Relaxed structures: RbCuAlN2

Biaxial strain was applied to RbCuAlN2 in the (001) plane. Positive strain is tensile. Indices refer to the conventional cell of the ordered crystal (P-4m2). The atoms and the rest of the lattice relaxed, so that the only stress is the imposed one.

RbCuAlN2 (P-4m2), +0.5% biaxial strain in the (001) plane, spin-polarized, relaxed in PBEsol:
{"group": "P-4m2", "cell": {"a": 3.66, "c": 6.214}, "sites": [["Al", "1b", 0.5, 0.5, 0], ["Cu", "1a", 0, 0, 0], ["N", "2g", 0, 0.5, 0.116], ["Rb", "1d", 0, 0, 0.5]]}

RbCuAlN2 (P-4m2), +1% biaxial strain in the (001) plane, spin-polarized, relaxed in PBEsol:
{"group": "P-4m2", "cell": {"a": 3.678, "c": 6.196}, "sites": [["Al", "1b", 0.5, 0.5, 0], ["Cu", "1a", 0, 0, 0], ["N", "2g", 0, 0.5, 0.1131], ["Rb", "1d", 0, 0, 0.5]]}

RbCuAlN2 (P-4m2), +1.5% biaxial strain in the (001) plane, relaxed in PBEsol:
{"group": "P-4m2", "cell": {"a": 3.696, "c": 6.178}, "sites": [["Al", "1b", 0.5, 0.5, 0], ["Cu", "1a", 0, 0, 0], ["N", "2g", 0, 0.5, 0.1074], ["Rb", "1d", 0, 0, 0.5]]}

RbCuAlN2 (P-4m2), +1.5% biaxial strain in the (001) plane, other dimensions held, relaxed in PBEsol:
{"group": "P-4m2", "cell": {"a": 3.696, "c": 6.231}, "sites": [["Al", "1b", 0.5, 0.5, 0], ["Cu", "1a", 0, 0, 0], ["N", "2g", 0, 0.5, 0.1071], ["Rb", "1d", 0, 0, 0.5]]}
